Relaxed crystal structures

La3Pd2Cu9 (Immm), relaxed in r2SCAN:
{"group": "Immm", "cell": {"a": 4.237, "b": 8.953, "c": 12.708}, "sites": [["La", "2a", 0, 0, 0], ["La", "4i", 0, 0, 0.3052], ["Pd", "4h", 0, 0.1985, 0.5], ["Cu", "2d", 0.5, 0, 0.5], ["Cu", "8l", 0, 0.2779, 0.1219], ["Cu", "8l", 0, 0.3523, 0.324]]}

Ce2PdGa7 (P4mm), relaxed in r2SCAN:
{"group": "P4mm", "cell": {"a": 4.345, "c": 10.469}, "sites": [["Ce", "1a", 0, 0, 0], ["Ce", "1b", 0.5, 0.5, 0.4944], ["Pd", "1a", 0, 0, 0.358], ["Ga", "1a", 0, 0, 0.592], ["Ga", "1b", 0.5, 0.5, 0.1012], ["Ga", "1b", 0.5, 0.5, 0.8672], ["Ga", "2c", 0.5, 0, 0.2417], ["Ga", "2c", 0.5, 0, 0.7366]]}

CaTaPd6 (P4/mmm), relaxed in r2SCAN:
{"group": "P4/mmm", "cell": {"a": 4.001, "c": 8.039}, "sites": [["Ca", "1a", 0, 0, 0], ["Ta", "1b", 0, 0, 0.5], ["Pd", "1c", 0.5, 0.5, 0], ["Pd", "1d", 0.5, 0.5, 0.5], ["Pd", "4i", 0, 0.5, 0.2691]]}

ZrPd4Au4 (I4/mmm), relaxed in r2SCAN:
{"group": "I4/mmm", "cell": {"a": 8.464, "c": 4.168}, "sites": [["Zr", "2a", 0, 0, 0], ["Pd", "8i", 0.3291, 0, 0], ["Au", "8h", 0.3326, 0.3326, 0]]}

La2Pd3Sn5 (Ibam), relaxed in r2SCAN:
{"group": "Ibam", "cell": {"a": 10.964, "b": 12.961, "c": 6.638}, "sites": [["La", "8j", 0.2323, 0.3625, 0], ["Pd", "4a", 0, 0, 0.25], ["Pd", "8j", 0.1079, 0.638, 0], ["Sn", "4b", 0.5, 0, 0.25], ["Sn", "8g", 0, 0.2286, 0.25], ["Sn", "8j", 0.1603, 0.0954, 0]]}

La2PdGa7 (P4mm), relaxed in r2SCAN:
{"group": "P4mm", "cell": {"a": 4.384, "c": 10.483}, "sites": [["La", "1a", 0, 0, 0], ["La", "1b", 0.5, 0.5, 0.4941], ["Pd", "1a", 0, 0, 0.3579], ["Ga", "1a", 0, 0, 0.5933], ["Ga", "1b", 0.5, 0.5, 0.1039], ["Ga", "1b", 0.5, 0.5, 0.8674], ["Ga", "2c", 0.5, 0, 0.2438], ["Ga", "2c", 0.5, 0, 0.7372]]}

ZrPd4Au4 (I4/mmm), relaxed in r2SCAN:
{"group": "I4/mmm", "cell": {"a": 8.729, "c": 3.915}, "sites": [["Zr", "2a", 0, 0, 0], ["Au", "8i", 0.3299, 0, 0], ["Pd", "8h", 0.3382, 0.3382, 0]]}
